Relaxed structures: Pcca BiGaO3(001) on P4/nmm SnO(001)

1 cell of BiGaO3(001) on 2 of SnO(001), with [100] along [110]; the film is strained by +4.4% and −0.8% in the plane and −2.6% along its normal. The learned potential PET-MAD placed the film on the substrate, for up to three pairs of terminations. DFT then relaxed up to 6 Å on each side of the interface, with the rest of the substrate held and the rest of the film rigid, and the same atoms of each slab alone.

The interface (8 Bi, 8 Ga, 44 O and 20 Sn atoms), relaxed in r2SCAN+rVV10:
80
Lattice="3.7972 3.7972 0 -3.7972 3.7972 0 0 0 56" pbc="T T F"
Sn -0.005 1.901 6.687
Sn -0.005 5.698 6.687
O 1.893 1.902 7.849
O -0.006 3.801 7.848
O 3.792 3.801 7.848
O 1.893 5.699 7.849
Sn -1.903 3.8 9.001
Sn 1.894 3.801 9.001
Sn 0 1.899 11.592
Sn 0 5.696 11.592
O 0 0 12.744
O -1.899 1.899 12.744
O 1.899 1.899 12.744
O 0 3.797 12.744
Sn -1.899 3.797 13.896
Sn 1.899 3.797 13.896
Sn 0 1.899 16.363
Sn 0 5.696 16.363
O 0 0 17.515
O -1.899 1.899 17.515
O 1.899 1.899 17.515
O 0 3.797 17.515
Sn -1.899 3.797 18.666
Sn 1.899 3.797 18.666
Sn 0 1.899 21.134
Sn 0 5.696 21.134
O 0 0 22.285
O -1.899 1.899 22.285
O 1.899 1.899 22.285
O 0 3.797 22.285
Sn -1.899 3.797 23.437
Sn 1.899 3.797 23.437
Sn 0.01 1.906 26.025
Sn 0.014 5.712 26.016
O 0.041 3.812 27.054
O -1.882 1.897 27.156
O -1.889 5.691 27.204
O 0.008 7.584 27.274
Sn 1.886 3.844 28.298
Sn -1.909 3.857 28.362
O 0.27 1.251 30.114
Bi 0.098 3.171 31.145
Ga -3.667 3.906 31.552
O -2.32 2.69 31.802
O 2.18 3.585 32.079
O 0.358 1.6 32.769
O -0.349 4.558 33.258
Bi 1.675 5.211 33.55
Ga -1.96 5.193 33.903
O -2.576 3.696 34.863
O 2.06 2.887 34.958
Ga -0.219 7.097 35.973
Bi -0.22 3.302 36.212
O -0.671 1.115 36.797
O 0.227 5.488 36.803
O 1.229 3.012 37.837
O -1.672 3.591 37.831
Bi 1.679 5.198 38.423
Ga -2.118 5.199 38.664
O 0.191 0.983 39.72
O -0.632 5.611 39.723
Ga -0.222 7.097 40.784
Bi -0.22 3.294 41.026
O -2.412 2.859 41.62
O 1.968 3.743 41.616
O 0.07 1.84 42.642
O -0.513 4.755 42.64
Bi 1.673 5.2 43.234
Ga -2.119 5.196 43.476
O -2.531 3.679 44.495
O 2.071 2.845 44.582
Ga -0.232 7.256 45.549
Bi -0.232 3.3 45.903
O -0.876 1.27 46.186
O 0.003 5.753 46.655
O -1.842 3.806 47.398
O 1.074 3.13 47.635
Ga -1.524 5.568 47.918
Bi 1.494 5.507 48.29
O -0.337 5.754 49.274

The strained slab of Pcca BiGaO3(001) alone (8 Bi, 8 Ga and 24 O atoms), relaxed in r2SCAN+rVV10:
40
Lattice="3.7972 3.7972 0 -3.7972 3.7972 0 0 0 33.6" pbc="T T F"
O 0.342 1.295 7.25
Bi 0.094 3.128 8.236
Ga -3.638 3.906 8.606
O -2.276 2.708 8.893
O 2.194 3.585 9.127
O 0.345 1.636 9.87
O -0.342 4.552 10.335
Bi 1.691 5.194 10.623
Ga -1.95 5.195 10.976
O -2.563 3.696 11.938
O 2.071 2.89 12.033
Ga -0.208 7.102 13.049
Bi -0.209 3.306 13.288
O -0.66 1.119 13.873
O 0.238 5.493 13.88
O 1.24 3.017 14.914
O -1.66 3.595 14.908
Bi 1.69 5.203 15.499
Ga -2.106 5.203 15.74
O 0.203 0.988 16.796
O -0.621 5.616 16.8
Ga -0.211 7.101 17.861
Bi -0.209 3.299 18.102
O -2.401 2.863 18.696
O 1.979 3.747 18.692
O 0.082 1.845 19.718
O -0.502 4.76 19.716
Bi 1.684 5.204 20.311
Ga -2.108 5.201 20.552
O -2.52 3.684 21.571
O 2.083 2.849 21.658
Ga -0.22 7.261 22.625
Bi -0.22 3.304 22.979
O -0.865 1.275 23.263
O 0.015 5.758 23.731
O -1.831 3.811 24.474
O 1.085 3.134 24.711
Ga -1.513 5.572 24.994
Bi 1.505 5.512 25.366
O -0.326 5.759 26.351
